Relaxed crystal structures

Nb4MoMn (P4/mmm), relaxed in r2SCAN:
{"group": "P4/mmm", "cell": {"a": 3.175, "c": 9.739}, "sites": [["Nb", "2g", 0, 0, 0.3472], ["Nb", "2h", 0.5, 0.5, 0.164], ["Mo", "1a", 0, 0, 0], ["Mn", "1d", 0.5, 0.5, 0.5]]}

Mn3Rh13 (Amm2), relaxed in r2SCAN:
{"group": "Amm2", "cell": {"a": 7.634, "b": 7.553, "c": 7.619}, "sites": [["Mn", "2a", 0, 0, 0], ["Mn", "4c", 0.2516, 0, 0.2551], ["Rh", "2a", 0, 0, 0.5066], ["Rh", "2b", 0.5, 0, 0.0015], ["Rh", "2b", 0.5, 0, 0.5035], ["Rh", "4c", 0.2497, 0, 0.7535], ["Rh", "4d", 0, 0.2484, 0.2525], ["Rh", "4e", 0.5, 0.2502, 0.2541], ["Rh", "8f", 0.2505, 0.2498, 0.0036]]}

Mn3Rh13 (Im-3m), relaxed in r2SCAN:
{"group": "Im-3m", "cell": {"a": 7.606}, "sites": [["Mn", "6b", 0, 0.5, 0.5], ["Rh", "2a", 0, 0, 0], ["Rh", "24h", 0, 0.2496, 0.2496]]}

Mo5Mn (P4/mmm), relaxed in r2SCAN:
{"group": "P4/mmm", "cell": {"a": 3.147, "c": 9.243}, "sites": [["Mo", "2g", 0, 0, 0.3358], ["Mo", "2h", 0.5, 0.5, 0.1714], ["Mo", "1a", 0, 0, 0], ["Mn", "1d", 0.5, 0.5, 0.5]]}

Mn3Cu13 (Im-3m), relaxed in r2SCAN:
{"group": "Im-3m", "cell": {"a": 7.297}, "sites": [["Mn", "6b", 0, 0.5, 0.5], ["Cu", "2a", 0, 0, 0], ["Cu", "24h", 0, 0.2479, 0.2479]]}
